Relaxed structures from a DFT study of these cases:
- tetrakis(dimethylamido)hafnium adsorbed on a full inhibitor layer of (dimethylamino)trimethylsilane (bound by SiMe3(NMe2) → SiC5H14N* + ½ H2; 2.0 per nm²) on bare Co(0001)
- the reaction Hf(NMe2)4 → C8H23HfN4* + H* (by C-H scission; Hf(NMe2)4 = tetrakis(dimethylamido)hafnium) at a full inhibitor layer of (dimethylamino)trimethylsilane (bound by SiMe3(NMe2) → SiC5H14N* + ½ H2; 2.0 per nm²) on bare Co(0001)
- the reaction [C5H14NSi]* + Hf(NMe2)4 → NMe2* + [C5H14NSi]Hf(NMe2)3* (Hf(NMe2)4 = tetrakis(dimethylamido)hafnium) at a full inhibitor layer of (dimethylamino)trimethylsilane (bound by SiMe3(NMe2) → SiC5H14N* + ½ H2; 2.0 per nm²) on bare Co(0001)
- the reaction Hf(NMe2)4 → Hf(NMe2)3* + NMe2* (Hf(NMe2)4 = tetrakis(dimethylamido)hafnium) at a full inhibitor layer of (dimethylamino)trimethylsilane (bound by SiMe3(NMe2) → SiC5H14N* + ½ H2; 2.0 per nm²) on bare Co(0001)
- tetrakis(dimethylamido)hafnium adsorbed on a full inhibitor layer of (dimethylamino)trimethylsilane (bound by SiMe3(NMe2) → SiC5H14N* + ½ H2; 2.0 per nm²), less one molecule per cell, on bare Co(0001)
- the reaction Hf(NMe2)4 → Hf(NMe2)3* + NMe2* (Hf(NMe2)4 = tetrakis(dimethylamido)hafnium) at a full inhibitor layer of (dimethylamino)trimethylsilane (bound by SiMe3(NMe2) → SiC5H14N* + ½ H2; 2.0 per nm²), less one molecule per cell, on bare Co(0001)
- the reaction Hf(NMe2)4 → C8H23HfN4* + H* (by C-H scission; Hf(NMe2)4 = tetrakis(dimethylamido)hafnium) at a full inhibitor layer of (dimethylamino)trimethylsilane (bound by SiMe3(NMe2) → SiC5H14N* + ½ H2; 2.0 per nm²), less one molecule per cell, on bare Co(0001)
- the reaction [C5H14NSi]* + Hf(NMe2)4 → NMe2* + [C5H14NSi]Hf(NMe2)3* (Hf(NMe2)4 = tetrakis(dimethylamido)hafnium) at a full inhibitor layer of (dimethylamino)trimethylsilane (bound by SiMe3(NMe2) → SiC5H14N* + ½ H2; 2.0 per nm²), less one molecule per cell, on bare Co(0001)

They can include metastable forms and reference structures, such as a clean host or a free molecule. Learned potentials proposed many of the starting structures, and made any amorphous part.

A slab (C10Co112H28N2Si2, net moment 200.3 μB), relaxed in r2SCAN+rVV10 with the first 56 atoms held:
154
Lattice="13.0347 0 0 -6.5174 11.2884 0 0 0 25" pbc="T T F"
Co 3.724 0.537 6
Co 10.242 0.537 6
Co -0.466 1.344 6
Co 6.052 1.344 6
Co 1.862 2.15 6
Co 8.38 2.15 6
Co 4.19 2.957 6
Co 10.707 2.957 6
Co 0 3.763 6
Co 6.517 3.763 6
Co 2.328 4.569 6
Co 8.845 4.569 6
Co -1.862 5.375 6
Co 4.655 5.375 6
Co 0.465 6.182 6
Co 6.983 6.182 6
Co -3.724 6.988 6
Co 2.793 6.988 6
Co -1.397 7.794 6
Co 5.121 7.794 6
Co 0.931 8.601 6
Co 7.448 8.601 6
Co -3.259 9.407 6
Co 3.259 9.407 6
Co -0.931 10.213 6
Co 5.586 10.213 6
Co -5.121 11.02 6
Co 1.397 11.02 6
Co 5.121 0.269 8.001
Co 11.638 0.269 8.001
Co 0.931 1.075 8.001
Co 7.448 1.075 8.001
Co 3.259 1.881 8.001
Co 9.776 1.881 8.001
Co -0.931 2.688 8.001
Co 5.586 2.688 8.001
Co 1.397 3.494 8.001
Co 7.914 3.494 8.001
Co 3.724 4.3 8.001
Co 10.242 4.3 8.001
Co -0.465 5.107 8.001
Co 6.052 5.107 8.001
Co 1.862 5.913 8.001
Co 8.38 5.913 8.001
Co -2.328 6.719 8.001
Co 4.19 6.719 8.001
Co 0 7.526 8.001
Co 6.517 7.526 8.001
Co -4.19 8.332 8.001
Co 2.328 8.332 8.001
Co -1.862 9.138 8.001
Co 4.655 9.138 8.001
Co 0.466 9.945 8.001
Co 6.983 9.945 8.001
Co -3.724 10.751 8.001
Co 2.793 10.751 8.001
Co 10.25 0.551 10.046
Co -0.457 1.349 10.044
Co 6.523 3.766 10.044
Co 2.333 4.576 10.048
Co 6.992 6.187 10.043
Co -3.712 6.996 10.048
Co -1.383 7.808 10.042
Co 7.459 8.606 10.045
Co 1.412 11.022 10.038
Co 3.746 0.548 10.114
Co 6.034 1.329 10.097
Co 1.877 2.155 10.061
Co 8.381 2.157 10.052
Co 4.187 2.963 10.064
Co 10.715 2.966 10.059
Co 0.008 3.768 10.06
Co 8.856 4.573 10.056
Co -1.854 5.381 10.057
Co 4.659 5.399 10.059
Co 0.468 6.188 10.052
Co 2.799 6.995 10.082
Co 5.123 7.813 10.107
Co 0.953 8.611 10.061
Co -3.25 9.429 10.066
Co 3.289 9.404 10.114
Co -0.932 10.247 10.097
Co 5.576 10.196 10.091
Co -5.105 11.027 10.051
Co 11.645 0.281 11.961
Co 0.903 1.088 11.956
Co 7.458 1.084 11.96
Co 3.248 1.905 12.037
Co 9.785 1.9 11.975
Co -0.93 2.702 11.986
Co 5.606 2.727 11.961
Co 1.398 3.499 11.975
Co 7.928 3.498 11.98
Co 3.728 4.319 11.965
Co 10.248 4.304 11.991
Co -0.468 5.11 11.987
Co 6.055 5.118 11.959
Co 1.838 5.885 11.964
Co 8.398 5.907 11.965
Co -2.324 6.71 11.968
Co 4.191 6.735 12.042
Co 0.013 7.527 11.967
Co 6.572 7.516 11.962
Co -4.174 8.343 11.956
Co 2.336 8.327 12.046
Co -1.843 9.109 11.967
Co 0.48 9.946 11.968
Co 7 9.953 11.961
Co -3.726 10.763 12.033
Co 2.788 10.798 11.954
Co 4.693 9.147 12.25
Co 5.143 0.26 12.26
C 3.556 0.656 13.757
C 3.632 8.058 13.77
H 3.116 1.615 14.1
H 3.968 7.062 14.119
H 2.578 8.171 14.104
H 2.877 10.518 14.123
H -3.661 11.156 14.093
H 5.307 2.534 14.15
H 7.295 7.238 14.238
N 4.899 0.46 14.329
H -1.936 8.349 14.251
N 4.473 9.133 14.317
H -5.832 10.481 14.704
H 0.726 9.655 14.789
C 3.697 10.281 14.816
C 5.465 1.713 14.865
H 5.993 6.274 14.938
H -3.447 9.031 14.862
H 4.337 11.161 14.886
H 6.539 1.605 15.015
C 6.64 7.138 15.113
C -2.39 8.885 15.095
Si 5.721 8.691 15.539
Si -1.468 10.431 15.549
C 0.338 10.045 15.736
C 6.87 10.148 15.695
H 4.977 2.006 15.803
H 3.243 10.064 15.789
H 7.287 6.894 15.964
H -2.33 8.21 15.957
H 0.933 10.915 16.017
H 6.404 11 16.195
H -5.281 9.863 16.273
H 0.481 9.275 16.5
H 3.328 0.233 16.975
H 4.022 7.639 17.014
C -2.201 11.083 17.146
C 4.821 8.373 17.152
H 4.939 0.55 17.628
H 4.383 9.271 17.59
H 5.519 7.959 17.883
H -2.328 10.261 17.855
